Relaxed structures from a DFT study of one H2O molecule in borophosphosilicate glass with three B and two P to 14 Si (modelled as Si28B6P4O75)

They can include metastable forms, forms that only their symmetry keeps from distorting, and reference structures, such as a clean host or a free molecule. Many lattices were held, and may come from another functional. Learned potentials proposed many of the starting structures, and made any amorphous part.

A cell of the film with one added H2O (6 B, 2 H, 76 O, 4 P and 28 Si atoms), relaxed in r2SCAN+rVV10:
116
Lattice="11.586 -0.1033 0.2494 -0.1051 11.793 0.2544 0.2481 0.2535 11.7058" pbc="T T T"
H 4.533 3.236 0.284
Si 7.289 2.365 0.429
O 8.367 1.146 0.479
H 3.861 4.614 0.549
O -0.021 9.666 0.453
Si 1.847 6.984 0.73
O 2.146 8.604 0.829
O 0.271 6.718 0.894
O 1.889 11.086 0.893
O 5.87 1.768 1.014
O 9.563 7.976 1.031
Si 5.418 10.297 1.199
O 7.763 3.592 1.34
B 5.926 7.649 1.346
O 7.015 10.609 1.254
O 5.164 8.764 1.622
O 0.097 0.948 1.674
O 9.568 5.428 1.79
Si 10.382 6.789 1.775
Si 1.452 0.12 1.944
O 2.721 6.235 1.883
O 2.599 1.185 2.279
Si 8.935 4.057 2.349
O 4.767 11.322 2.279
Si 5.533 0.975 2.394
O 10.012 2.852 2.396
O 6.156 6.794 2.385
Si 10.523 1.412 2.897
O 9.381 0.247 2.952
O 6.864 0.845 3.263
O 4.555 1.852 3.34
O 10.644 7.325 3.317
B 3.198 1.747 3.359
O 1.09 10.863 3.391
Si 2.727 6.251 3.516
O 8.276 4.321 3.794
O 1.402 7.149 3.912
Si 5.7 7.072 3.932
Si 8.137 0.215 3.989
O 4.085 6.914 4.061
O 2.554 4.803 4.164
O 2.507 2.241 4.416
O 11.281 5.14 4.444
P 11.481 6.582 4.413
O 6.062 8.556 4.418
O 11.004 1.595 4.457
B 1.5 10.57 4.655
O 6.516 6.036 4.843
O 7.738 10.514 4.763
Si 7.548 4.831 5.132
O 2.753 10.924 5.063
O 8.527 1.18 5.234
Si 2.821 3.616 5.221
Si 6.522 9.698 5.445
O 0.603 9.934 5.462
Si 9.996 1.638 5.729
O 4.356 3.764 5.694
O 11.114 7.366 5.695
O 5.298 10.737 5.689
O 6.723 3.605 5.773
B 5.501 3.172 6.17
O 8.669 5.299 6.223
Si 0.318 8.602 6.311
Si 3.801 10.765 6.299
O 9.975 3.048 6.472
O 1.825 3.609 6.498
O 10.483 0.52 6.821
O 1.704 7.972 6.809
O 7.007 9.023 6.832
O 3.711 0.212 7.043
O 5.461 2.132 7.044
O 3.587 9.392 7.103
Si 9.424 4.324 7.284
B 2.774 8.411 7.551
O 0.883 1.4 7.747
O 10.895 8.806 7.749
Si 1.712 2.803 7.898
Si 4.361 1.381 7.953
O 10.744 5.022 7.977
P 11.019 0.769 8.277
O 3.166 2.368 8.424
O 8.363 3.929 8.419
Si 7.283 9.347 8.389
O 8.733 10.062 8.553
O 3.064 7.799 8.718
O 0.872 3.71 8.943
O 5.801 4.422 8.937
O 1.032 6.142 8.922
Si 10.268 9.719 8.894
O 6.085 10.308 8.901
O 3.539 5.227 9.024
O 11.135 11.1 9.027
O 10.203 1.603 9.147
O 5.1 0.815 9.262
P 11.555 4.89 9.323
B 4.875 5.343 9.348
O 7.333 8.013 9.282
Si 2.553 6.456 9.436
Si 7.309 4.261 9.576
O 5.254 6.529 9.944
Si 5.876 11.394 10.081
O 7.676 5.655 10.332
O 10.434 8.915 10.284
Si 6.753 6.978 10.374
O 2.028 10.144 10.35
O 10.765 4.929 10.54
O 7.369 11.831 10.543
O 7.267 3.051 10.624
O 2.564 6.647 11.033
O 5.13 10.791 11.395
O 4.753 4.412 11.695
O 6.695 7.697 11.814
Si 10.352 9.436 11.804
P 1.733 10.078 11.771
O 9.536 10.811 11.804
Si 8.207 11.694 11.923

A cell of the film with one added H2O (6 B, 2 H, 76 O, 4 P and 28 Si atoms), relaxed in r2SCAN+rVV10:
116
Lattice="11.586 -0.1033 0.2494 -0.1051 11.793 0.2544 0.2481 0.2535 11.7058" pbc="T T T"
O 8.223 1.222 0.246
P 1.48 9.819 0.265
Si 7.161 2.441 0.36
O -0.041 9.711 0.494
Si 1.753 6.931 0.769
O 0.168 6.726 0.907
O 2.077 8.547 0.961
O 5.799 1.872 1.053
O 9.512 8.073 1.096
O 1.894 11.026 1.136
O 7.731 3.639 1.266
B 5.855 7.795 1.265
Si 5.418 10.489 1.308
O 7.028 10.741 1.385
O 5.141 8.917 1.602
O 0.089 0.988 1.667
O 9.437 5.519 1.8
Si 10.295 6.849 1.813
O 2.614 6.141 1.885
Si 1.396 0.159 2.095
O 6.058 6.862 2.247
O 10.036 2.936 2.251
Si 8.895 4.082 2.283
O 2.558 1.189 2.439
Si 5.51 1.143 2.467
O 4.803 11.437 2.483
Si 10.485 1.504 2.825
O 9.307 0.382 2.854
O 6.854 1.108 3.336
O 4.508 2.021 3.391
O 10.586 7.349 3.365
B 3.17 1.802 3.478
Si 2.667 6.197 3.51
O 0.913 10.963 3.561
O 8.274 4.224 3.764
Si 5.655 7.058 3.82
Si 8.089 0.282 3.919
O 1.348 7.117 3.9
O 4.049 6.847 4.001
O 2.474 4.776 4.207
O 5.978 8.534 4.341
O 10.938 1.699 4.388
O 11.214 5.109 4.389
P 11.434 6.547 4.413
O 7.616 10.546 4.504
O 2.499 2.223 4.582
O 6.536 6.024 4.676
B 1.372 10.557 4.772
Si 7.528 4.812 5.06
O 2.652 10.831 5.155
O 8.552 1.033 5.279
Si 2.783 3.647 5.311
Si 6.49 9.709 5.298
O 0.486 9.871 5.552
O 5.247 10.713 5.612
Si 9.994 1.607 5.705
O 6.675 3.627 5.732
O 11.103 7.272 5.748
O 4.312 3.863 5.778
B 5.46 3.213 6.169
O 8.637 5.279 6.173
Si 0.368 8.478 6.339
Si 3.796 10.758 6.299
O 9.876 2.991 6.484
O 1.777 3.672 6.579
O 1.862 7.913 6.591
O 7.104 9.057 6.643
O 10.65 0.511 6.727
O 5.433 2.141 6.997
O 3.717 0.194 7.056
O 3.653 9.384 7.182
Si 9.358 4.298 7.256
B 2.775 8.386 7.488
O 0.944 1.388 7.801
Si 4.382 1.383 7.955
Si 1.718 2.816 7.953
O 10.703 4.95 7.953
O 11.17 8.577 7.957
P 11.089 0.699 8.221
Si 7.385 9.496 8.182
O 8.937 9.952 8.308
O 3.192 2.395 8.424
O 8.294 3.973 8.414
O 6.334 10.647 8.519
O 2.85 7.88 8.737
O 5.736 4.595 8.815
H 4.37 9.645 8.813
O 0.921 6.13 8.921
Si 10.395 9.636 8.879
O 11.268 11.02 8.922
O 0.841 3.694 9.003
O 3.466 5.336 8.976
O 10.192 1.456 9.081
O 5.121 0.826 9.249
B 4.811 5.513 9.214
O 7.209 8.227 9.177
P 11.474 4.845 9.321
Si 2.417 6.495 9.439
Si 7.222 4.406 9.517
O 4.486 9.932 9.741
O 5.17 6.668 9.871
Si 5.737 11.243 10.009
O 7.595 5.838 10.205
H 3.561 10.031 10.164
Si 6.678 7.173 10.265
O 10.394 8.982 10.352
O 10.653 4.887 10.517
O 7.319 11.491 10.523
O 7.04 3.259 10.614
O 2.128 10.194 10.564
O 2.456 6.689 11.029
O 5.111 11.176 11.586
O 6.606 7.873 11.712
Si 10.305 9.525 11.862
O 9.538 10.915 11.89
Si 8.13 11.701 11.891

A cell of the film with one added H2O (6 B, 2 H, 76 O, 4 P and 28 Si atoms), relaxed in r2SCAN+rVV10:
116
Lattice="11.586 -0.1033 0.2494 -0.1051 11.793 0.2544 0.2481 0.2535 11.7058" pbc="T T T"
O 8.398 1.15 0.408
Si 7.298 2.349 0.377
O 0.021 9.609 0.495
Si 1.863 6.87 0.696
O 0.278 6.661 0.847
O 2.189 8.487 0.766
O 5.895 1.749 0.962
O 9.585 7.957 1.026
O 1.969 10.937 1.044
Si 5.456 10.293 1.149
O 7.05 10.614 1.212
O 7.779 3.582 1.28
B 5.971 7.637 1.299
O 0.104 0.866 1.627
O 5.218 8.756 1.573
O 9.575 5.405 1.766
Si 10.403 6.757 1.754
O 2.718 6.157 1.869
Si 1.442 0.054 1.997
O 4.781 11.312 2.217
Si 5.535 0.972 2.337
O 2.575 1.128 2.326
O 10.042 2.814 2.309
Si 8.96 4.015 2.294
O 6.182 6.764 2.326
Si 10.527 1.367 2.822
O 9.364 0.223 2.87
O 6.852 0.826 3.224
O 4.561 1.851 3.283
O 10.69 7.289 3.292
B 3.21 1.715 3.369
Si 2.752 6.19 3.492
O 1.011 10.852 3.476
O 8.312 4.241 3.751
Si 8.132 0.184 3.919
Si 5.731 7.016 3.88
O 1.438 7.101 3.908
O 4.118 6.859 4.013
O 2.585 4.751 4.154
O 11.004 1.546 4.383
O 11.309 5.092 4.404
P 11.517 6.533 4.389
O 6.099 8.491 4.382
O 2.556 2.189 4.46
B 1.482 10.521 4.705
O 7.748 10.475 4.677
O 6.553 5.97 4.774
Si 7.584 4.769 5.08
O 2.764 10.838 5.057
O 8.529 1.134 5.171
Si 2.855 3.586 5.232
Si 6.556 9.652 5.386
O 0.617 9.88 5.542
O 5.319 10.671 5.64
Si 10.003 1.572 5.66
O 6.763 3.55 5.737
O 4.397 3.746 5.694
O 11.139 7.306 5.677
B 5.537 3.112 6.116
O 8.707 5.245 6.169
Si 0.344 8.511 6.329
Si 3.832 10.668 6.272
O 9.996 2.98 6.407
O 1.854 3.615 6.498
O 10.467 0.432 6.739
O 1.744 7.878 6.792
O 7.073 9.006 6.776
O 5.496 2.017 6.926
O 3.649 9.277 7.057
Si 9.47 4.263 7.218
O 3.638 11.88 7.305
B 2.813 8.324 7.527
O 0.885 1.368 7.551
O 10.931 8.672 7.787
Si 4.404 1.309 7.876
Si 1.732 2.731 7.86
O 10.796 4.948 7.907
P 11.053 0.708 8.174
O 3.224 2.326 8.304
Si 7.324 9.316 8.337
O 8.418 3.88 8.368
O 8.785 9.993 8.546
O 3.08 7.75 8.724
O 5.86 4.417 8.85
O 6.138 10.294 8.842
O 0.9 3.637 8.916
O 1.064 6.066 8.871
Si 10.325 9.662 8.881
O 11.208 11.04 8.928
O 3.593 5.186 8.964
O 10.238 1.533 9.052
O 5.149 0.796 9.21
O 7.307 7.964 9.206
P 11.583 4.814 9.267
B 4.926 5.325 9.261
Si 2.571 6.383 9.404
Si 7.368 4.24 9.511
H 1.912 0.256 10.042
O 5.283 6.435 9.996
Si 5.933 11.377 10.028
O 1.586 1.154 10.253
O 7.728 5.634 10.272
Si 6.793 6.948 10.34
O 10.502 8.91 10.297
O 2.07 10.206 10.416
O 10.77 4.878 10.468
O 7.427 11.801 10.492
O 7.256 3.055 10.577
H 2.33 1.597 10.682
O 2.573 6.52 11.002
O 5.179 10.773 11.337
O 6.754 7.684 11.769
Si 10.392 9.423 11.816
P 1.777 10.013 11.834
O 9.588 10.804 11.803
Si 8.255 11.687 11.882

A cell of the film with one added H2O (6 B, 2 H, 76 O, 4 P and 28 Si atoms), relaxed in r2SCAN+rVV10:
116
Lattice="11.5217 0.0742 -0.0318 0.0749 11.6752 -0.374 -0.0308 -0.3733 11.58" pbc="T T T"
O 1.972 3.36 0.203
O 6.261 11.007 0.228
Si 7.117 0.644 0.35
O 4.159 7.687 0.302
Si 8.508 8.083 0.266
O 3.7 10.364 0.278
Si 3.558 3.65 0.364
O 1.84 6.592 0.432
Si 0.268 0.758 0.49
O 9.198 9.514 0.521
O 3.896 5.222 0.561
O 11.118 11.308 0.848
P 3.347 6.645 0.898
O 8.564 0.406 1.012
O 6.413 1.9 1.111
O 9.484 5.084 1.103
Si 4.978 10.706 1.179
Si 9.584 10.907 1.208
B 1.147 3.19 1.294
O 0.389 2.068 1.429
O 4.035 2.93 1.724
O 8.27 7.362 1.69
Si 5.193 1.919 2.169
O 4.583 0.437 2.332
O 1.155 4.134 2.276
Si 8.824 5.956 2.309
O 5.35 9.648 2.345
O 3.206 6.692 2.467
O 9.435 10.824 2.815
O 7.645 5.155 3.007
O 10.065 6.28 3.307
O 5.35 5.47 3.451
O 5.691 2.416 3.641
Si 3.873 5.903 3.748
B 5.251 9.737 3.709
Si 1.501 4.014 3.852
B 6.701 5.652 3.953
O 11.346 0.568 4.127
O 2.955 4.64 4.127
Si 10.302 11.142 4.136
O 1.61 2.451 4.238
O 4.041 10.099 4.273
O 6.904 7.018 4.377
O 6.326 9.53 4.518
O 0.407 4.832 4.7
O 11.022 9.802 4.698
Si 10.63 5.871 4.752
Si 0.965 1.214 5.035
O 6.977 0.953 5.122
P 5.695 1.83 5.076
O 3.731 6.916 5.067
O 4.489 0.9 5.165
O 6.882 4.865 5.242
Si 7.185 8.331 5.199
O 8.758 8.682 5.194
Si 3.65 11.306 5.259
O 2.063 0.1 5.411
H 6.409 3.986 5.39
O 11.025 7.254 5.503
O 9.499 5.079 5.565
Si 10.303 8.691 5.638
O 9.303 0.046 5.71
H 6.397 5.384 5.974
O 5.676 2.887 6.097
Si 8.203 1.09 6.237
O 8.736 2.603 6.191
O 0.278 1.8 6.371
P 4.13 6.684 6.555
Si 9.201 4.049 6.762
O 5.311 5.838 6.803
O 6.806 8.276 6.795
O 3.915 11.007 6.81
O 4.419 8.097 7.134
O 10.45 9.129 7.184
O 2.886 6.072 7.271
O 1.726 3.728 7.427
O 10.631 3.931 7.538
O 7.554 0.59 7.61
Si 0.373 2.882 7.551
O 8.099 4.684 7.742
B 5.775 8.104 7.651
Si 2.73 4.714 8.204
O 4.106 3.952 8.434
O 6.007 10.685 8.389
Si 10.247 10.059 8.459
Si 4.5 -0.237 8.594
O 10.963 -0.186 8.573
O 4.758 1.362 8.565
Si 7.457 11.413 8.592
O 8.688 10.357 8.766
O 9.427 1.79 8.896
O 0.425 1.991 8.946
O 5.899 7.927 8.973
Si 4.958 2.827 9.215
Si 7.534 4.527 9.247
P 10.697 1.192 9.28
O 6.491 3.295 9.307
O 3.582 11.002 9.405
O 2.121 5.155 9.622
O 6.792 5.878 9.719
O 11.007 9.394 9.711
O 0.525 7.226 9.918
B 6.622 7.222 9.89
B 0.625 8.58 9.949
O 8.815 4.28 10.206
O 1.836 9.156 10.17
O 7.231 0.569 10.353
Si 1.059 5.873 10.593
Si 2.723 10.419 10.635
O 4.337 2.697 10.707
O 10.805 0.914 10.792
O 11.34 4.947 10.823
O 9.475 6.747 10.993
O 7.141 7.899 10.957
Si 9.762 5.153 11.163
O 1.67 -0.071 11.527

A cell of the film with one added H2O (6 B, 2 H, 76 O, 4 P and 28 Si atoms), relaxed in r2SCAN+rVV10:
116
Lattice="11.5217 0.0742 -0.0318 0.0749 11.6752 -0.374 -0.0308 -0.3733 11.58" pbc="T T T"
O 6.15 11.197 0.059
O 2.044 3.344 0.248
Si 8.402 8.064 0.235
O 3.607 10.557 0.232
Si 7.136 0.751 0.33
Si 0.16 0.781 0.413
Si 3.6 3.756 0.449
O 9.111 9.502 0.475
O 1.647 6.562 0.562
O 3.8 5.366 0.67
O 3.835 7.851 0.664
O 11.055 11.312 0.782
O 8.489 0.385 1.122
O 6.474 2.028 1.105
O 9.348 5.041 1.11
P 3.096 6.671 1.124
Si 4.923 10.909 1.071
Si 9.544 10.863 1.205
B 1.183 3.16 1.306
O 0.369 2.071 1.369
O 8.238 7.384 1.714
O 4.131 3.112 1.821
O 5.325 9.778 2.136
Si 5.288 2.069 2.209
O 4.613 0.602 2.311
O 1.217 4.081 2.314
Si 8.756 5.962 2.303
O 2.94 6.659 2.674
O 9.521 10.714 2.811
O 7.463 5.252 2.985
O 9.984 6.196 3.325
O 5.185 5.557 3.479
B 5.497 9.882 3.485
O 5.825 2.553 3.66
B 6.491 5.928 3.669
Si 1.466 3.935 3.908
Si 3.711 5.948 3.956
O 6.712 9.546 3.994
O 11.394 0.468 4.212
O 1.63 2.367 4.22
Si 10.338 11.036 4.162
O 2.857 4.647 4.329
O 4.457 10.295 4.274
O 6.78 6.992 4.451
O 0.267 4.655 4.697
O 11.066 9.693 4.722
Si 10.534 5.75 4.77
Si 7.246 8.416 5.006
O 6.963 0.936 5.091
Si 1.065 1.111 5.054
P 5.816 2.015 5.125
O 8.838 8.471 5.113
O 4.491 1.2 5.218
O 3.667 6.993 5.234
Si 3.864 11.451 5.214
O 2.222 0.02 5.314
O 9.33 4.989 5.514
O 11.03 7.104 5.532
Si 10.349 8.568 5.646
O 9.27 -0.095 5.7
O 8.811 2.474 6.146
Si 8.188 0.995 6.208
O 5.966 3.018 6.163
O 0.47 1.7 6.433
O 6.635 8.713 6.456
O 5.38 5.676 6.562
Si 9.171 3.937 6.737
P 4.251 6.588 6.66
O 4.094 11.073 6.754
O 10.428 9.062 7.181
O 10.658 3.876 7.412
O 2.986 6.073 7.439
O 4.618 7.916 7.419
O 1.728 3.756 7.521
B 6.059 8.143 7.537
O 7.492 0.499 7.568
Si 0.41 2.847 7.553
O 8.111 4.587 7.733
O 11.062 11.443 8.222
Si 2.746 4.707 8.319
Si 10.243 10.016 8.449
O 4.122 3.945 8.51
Si 4.51 -0.243 8.619
O 6.725 7.846 8.635
O 6.003 10.707 8.562
Si 7.477 11.42 8.617
O 4.676 1.356 8.729
O 9.409 1.732 8.729
O 8.7 10.352 8.764
O 0.384 1.989 8.974
P 10.653 1.169 9.233
Si 7.518 4.469 9.227
Si 4.983 2.834 9.289
O 6.536 3.182 9.285
H 4.419 7.73 9.347
O 3.467 10.882 9.268
O 10.997 9.344 9.702
O 2.117 5.128 9.751
O 6.739 5.748 9.769
B 6.444 7.137 9.86
O 0.483 7.167 9.957
O 4.871 7.227 10.045
B 0.593 8.521 9.976
O 8.811 4.203 10.184
O 1.814 9.077 10.229
O 7.381 0.647 10.347
Si 2.615 10.447 10.555
Si 0.978 5.816 10.658
O 10.639 0.958 10.766
O 4.437 2.855 10.819
O 11.269 4.889 10.878
O 9.4 6.704 11.014
H 4.47 7.398 10.988
O 6.999 7.803 11.01
Si 9.676 5.109 11.17
O 1.513 -0.048 11.325

A cell of the film with one added H2O (6 B, 2 H, 76 O, 4 P and 28 Si atoms), relaxed in r2SCAN+rVV10:
116
Lattice="11.5217 0.0742 -0.0318 0.0749 11.6752 -0.374 -0.0308 -0.3733 11.58" pbc="T T T"
O 1.992 3.33 0.235
O 4.181 7.68 0.26
Si 8.48 8.107 0.253
O 3.782 10.421 0.314
O 6.336 11.058 0.286
Si 7.179 0.7 0.394
Si 3.575 3.635 0.385
O 1.844 6.61 0.359
Si 0.286 0.723 0.461
O 9.164 9.539 0.491
O 3.883 5.221 0.55
P 3.338 6.654 0.844
O 11.15 11.273 0.832
O 8.634 0.459 1.048
O 9.466 5.089 1.085
O 6.489 1.958 1.173
Si 5.049 10.765 1.23
Si 9.612 10.904 1.208
B 1.11 3.182 1.278
O 0.325 2.068 1.369
O 4.09 2.954 1.749
O 8.248 7.374 1.686
Si 5.267 1.98 2.241
O 1.054 4.134 2.25
Si 8.819 5.968 2.282
O 4.677 0.488 2.404
H 9.853 2.689 2.445
O 3.164 6.728 2.409
O 5.419 9.671 2.369
O 9.475 10.754 2.805
O 7.548 5.187 2.934
O 10.001 6.258 3.331
O 9.649 2.827 3.382
H 8.747 3.18 3.399
O 5.279 5.541 3.414
O 5.763 2.533 3.689
Si 3.761 5.943 3.716
B 6.582 5.851 3.663
B 5.277 9.775 3.731
Si 1.421 4 3.823
O 2.889 4.642 4.043
O 11.428 0.42 4.144
Si 10.319 11.068 4.145
O 1.556 2.437 4.184
O 4.146 10.356 4.239
O 6.95 6.83 4.519
O 6.246 9.333 4.573
O 0.352 4.808 4.712
O 10.977 9.699 4.726
Si 10.538 5.791 4.777
Si 0.959 1.205 5.032
O 3.592 6.965 4.999
O 6.947 0.967 5.162
P 5.78 2.026 5.172
O 8.702 8.609 5.228
O 4.477 1.191 5.305
Si 7.15 8.215 5.295
Si 3.742 11.497 5.295
O 2.122 0.201 5.505
O 9.35 4.986 5.504
O 10.917 7.152 5.575
O 9.288 -0.01 5.676
Si 10.247 8.616 5.684
Si 8.203 1.034 6.242
O 5.936 3.067 6.17
O 0.209 1.816 6.321
O 8.779 2.525 6.267
P 4.122 6.598 6.443
O 5.282 5.717 6.453
Si 9.173 3.999 6.772
O 4.033 11.029 6.803
O 6.805 8.156 6.883
O 4.415 7.987 7.098
O 2.881 6.015 7.208
O 10.389 9.079 7.222
O 1.746 3.668 7.387
Si 0.356 2.883 7.507
O 10.641 3.974 7.498
O 7.614 0.498 7.633
O 8.091 4.675 7.74
B 5.719 8.004 7.681
Si 2.734 4.68 8.155
O 4.116 3.946 8.44
O 10.885 -0.168 8.477
Si 10.25 10.058 8.47
O 6.038 10.673 8.486
Si 4.545 -0.243 8.625
O 4.794 1.356 8.596
Si 7.491 11.398 8.654
O 0.405 1.982 8.898
O 8.708 10.33 8.874
O 9.408 1.835 8.957
O 5.786 7.872 9.014
P 10.679 1.189 9.247
Si 4.968 2.827 9.228
Si 7.526 4.526 9.236
O 6.497 3.292 9.347
O 3.583 10.981 9.398
O 2.087 5.136 9.557
O 6.786 5.872 9.729
O 11.114 9.476 9.696
B 6.568 7.205 9.911
O 0.529 7.253 9.861
B 0.686 8.602 9.952
O 8.812 4.298 10.197
O 1.901 9.12 10.272
O 7.277 0.601 10.392
Si 1.053 5.888 10.526
O 10.847 0.828 10.735
O 4.34 2.688 10.719
Si 2.778 10.417 10.672
O 11.33 4.978 10.804
O 9.461 6.77 11
O 7.101 7.899 10.963
Si 9.755 5.176 11.141
O 1.718 -0.073 11.56

A cell of the film with one added H2O (6 B, 2 H, 76 O, 4 P and 28 Si atoms), relaxed in r2SCAN+rVV10:
116
Lattice="11.5217 0.0742 -0.0318 0.0749 11.6752 -0.374 -0.0308 -0.3733 11.58" pbc="T T T"
O 1.984 3.347 0.228
Si 8.495 8.121 0.234
O 1.838 6.633 0.341
O 4.184 7.689 0.272
O 3.773 10.434 0.346
O 6.326 11.075 0.292
Si 7.17 0.72 0.408
Si 3.566 3.646 0.389
Si 0.289 0.728 0.455
O 9.167 9.559 0.463
O 3.871 5.232 0.557
P 3.327 6.667 0.84
O 11.153 11.279 0.828
O 8.625 0.467 1.054
O 9.496 5.126 1.089
O 6.476 1.969 1.197
Si 5.047 10.78 1.246
Si 9.614 10.914 1.195
B 1.107 3.18 1.274
O 0.345 2.06 1.374
O 8.273 7.409 1.678
O 4.072 2.959 1.754
Si 5.252 1.993 2.261
O 1.052 4.131 2.253
Si 8.822 5.995 2.274
O 4.674 0.497 2.431
O 3.135 6.736 2.408
O 5.426 9.683 2.38
O 9.482 10.749 2.795
O 7.534 5.23 2.898
O 9.992 6.267 3.348
O 5.255 5.514 3.372
B 6.553 5.862 3.617
O 5.712 2.547 3.722
Si 3.75 5.941 3.698
B 5.292 9.789 3.739
Si 1.419 3.994 3.822
O 2.872 4.653 4.061
Si 10.308 11.061 4.145
O 11.384 0.461 4.157
O 1.557 2.432 4.189
O 4.148 10.334 4.26
O 6.862 6.853 4.484
O 6.281 9.383 4.577
O 0.321 4.777 4.702
O 10.984 9.707 4.734
Si 10.537 5.806 4.789
Si 0.962 1.197 5.038
O 3.616 6.953 4.997
O 8.723 8.541 5.129
O 6.943 0.969 5.153
P 5.768 2.018 5.193
O 4.474 1.17 5.346
Si 7.16 8.219 5.254
Si 3.733 11.476 5.31
O 2.114 0.172 5.484
O 9.352 4.991 5.51
O 10.952 7.16 5.592
O 9.259 -0.032 5.671
Si 10.239 8.617 5.672
Si 8.194 1.032 6.24
O 8.811 2.513 6.223
O 5.937 3.038 6.212
O 0.23 1.815 6.332
P 4.155 6.578 6.432
O 5.307 5.692 6.461
Si 9.179 3.985 6.768
O 3.997 11.003 6.828
O 6.842 8.155 6.851
O 4.45 7.98 7.074
O 2.904 6.017 7.208
H 1.429 7.938 7.222
O 10.233 9.082 7.206
O 1.752 3.679 7.389
Si 0.367 2.883 7.516
O 10.649 3.97 7.49
H 2.463 9.039 7.516
O 7.606 0.524 7.641
O 1.513 8.846 7.55
O 8.092 4.637 7.742
B 5.764 8.001 7.656
Si 2.753 4.674 8.161
Si 4.614 11.417 8.268
O 4.133 3.937 8.432
O 10.887 -0.165 8.459
Si 10.247 10.062 8.46
O 6.047 10.681 8.48
O 4.768 1.343 8.615
Si 7.493 11.424 8.669
O 9.419 1.842 8.945
O 0.414 1.983 8.904
O 8.72 10.379 8.912
O 5.822 7.869 8.986
P 10.684 1.184 9.24
Si 4.971 2.817 9.236
Si 7.533 4.507 9.244
O 6.502 3.275 9.359
O 3.587 10.921 9.405
O 2.117 5.131 9.564
O 6.788 5.859 9.717
O 11.125 9.463 9.661
O 0.558 7.24 9.781
B 6.587 7.195 9.897
B 0.717 8.6 9.869
O 8.817 4.3 10.209
O 7.251 0.628 10.404
O 1.89 9.099 10.355
Si 1.062 5.902 10.501
O 10.845 0.825 10.728
O 4.339 2.7 10.727
Si 2.768 10.401 10.697
O 11.339 4.99 10.779
O 7.11 7.891 10.949
O 9.472 6.782 10.98
Si 9.769 5.189 11.136
O 1.722 -0.062 11.542

A cell of the film with one added H2O (6 B, 2 H, 76 O, 4 P and 28 Si atoms), relaxed in r2SCAN+rVV10:
116
Lattice="11.5217 0.0742 -0.0318 0.0749 11.6752 -0.374 -0.0308 -0.3733 11.58" pbc="T T T"
O 1.869 0.375 0.143
O 1.964 3.363 0.167
O 4.157 7.604 0.24
Si 8.547 8.067 0.264
O 6.201 11.017 0.254
Si 7.082 0.635 0.357
Si 3.55 3.586 0.363
O 1.832 6.574 0.425
O 3.638 10.394 0.448
Si 0.359 0.717 0.493
O 3.886 5.173 0.592
O 9.239 9.477 0.556
O 8.555 0.36 0.944
P 3.322 6.583 0.877
O 11.138 11.316 0.88
O 9.497 5.022 1.049
O 6.433 1.895 1.17
B 1.089 3.207 1.224
Si 9.602 10.91 1.193
O 0.295 2.117 1.333
Si 4.955 10.741 1.269
O 4.021 2.875 1.722
O 8.262 7.3 1.667
Si 5.219 1.94 2.245
O 1.091 4.166 2.204
Si 8.841 5.889 2.247
O 3.219 6.726 2.429
O 5.376 9.628 2.377
O 4.664 0.449 2.486
O 9.39 10.824 2.795
O 7.574 5.114 2.898
O 10.034 6.174 3.285
O 5.297 5.431 3.36
B 6.597 5.769 3.599
O 5.678 2.547 3.683
Si 3.814 5.898 3.718
B 5.307 9.746 3.739
Si 1.45 3.986 3.769
O 2.906 4.628 4.046
O 11.266 0.555 4.148
O 1.561 2.417 4.094
Si 10.244 11.103 4.132
O 4.204 10.295 4.325
O 6.906 6.784 4.437
O 6.334 9.328 4.522
O 0.369 4.75 4.683
Si 10.591 5.782 4.741
O 10.994 9.755 4.654
Si 0.951 1.202 4.955
O 3.706 6.93 4.992
O 8.782 8.493 4.981
O 6.915 0.974 5.1
P 5.735 2.019 5.153
Si 7.229 8.165 5.161
O 2.081 0.11 5.26
O 4.44 1.175 5.321
Si 3.682 11.482 5.262
O 9.42 4.986 5.505
O 11.018 7.17 5.466
Si 10.282 8.609 5.554
O 9.197 -0.076 5.707
Si 8.141 1.036 6.214
O 8.825 2.489 6.172
O 5.918 3.045 6.163
O 0.352 1.813 6.315
P 4.222 6.575 6.443
O 5.365 5.675 6.484
Si 9.217 3.951 6.733
O 6.969 8.111 6.77
O 3.777 11.121 6.826
O 4.572 7.975 7.057
O 10.262 9.058 7.093
O 2.95 6.047 7.198
Si 0.407 2.837 7.539
O 1.758 3.7 7.496
O 10.66 3.89 7.494
O 7.478 0.609 7.608
B 5.897 7.988 7.577
O 8.114 4.599 7.69
O 10.915 11.387 8.1
Si 2.763 4.745 8.19
Si 10.064 9.992 8.371
O 5.859 10.715 8.385
O 4.747 1.44 8.512
O 4.157 4.042 8.483
Si 4.376 -0.134 8.608
Si 7.329 11.421 8.575
O 8.513 10.315 8.686
O 0.415 1.869 8.876
O 6.012 7.93 8.925
O 9.418 1.732 8.985
Si 4.977 2.866 9.216
Si 7.577 4.489 9.197
P 10.692 1.076 9.253
O 6.515 3.294 9.352
H 4.527 8.917 9.523
O 3.464 11.229 9.456
O 2.148 5.266 9.581
O 10.697 9.238 9.631
O 6.884 5.875 9.659
B 6.727 7.206 9.848
O 3.632 8.8 9.895
O 0.562 7.311 9.967
B 0.405 8.667 10.016
O 8.868 4.266 10.145
O 7.136 0.556 10.353
O 1.376 9.503 10.4
Si 1.06 5.922 10.556
H 3.776 8.128 10.639
O 10.923 0.702 10.72
O 4.357 2.692 10.706
Si 2.749 10.361 10.663
O 11.372 4.955 10.771
O 7.185 7.881 10.941
O 9.509 6.723 11.002
Si 9.795 5.127 11.117
